Relaxed crystal structures

MnO (R-3m), relaxed in HSE06:
{"group": "R-3m", "cell": {"a": 3.127, "c": 46.299}, "sites": [["Mn", "6c", 0, 0, 0.3607], ["Mn", "6c", 0, 0, 0.4179], ["Mn", "6c", 0, 0, 0.1941], ["O", "3a", 0, 0, 0], ["O", "3b", 0, 0, 0.5], ["O", "6c", 0, 0, 0.2774], ["O", "6c", 0, 0, 0.1119]]}
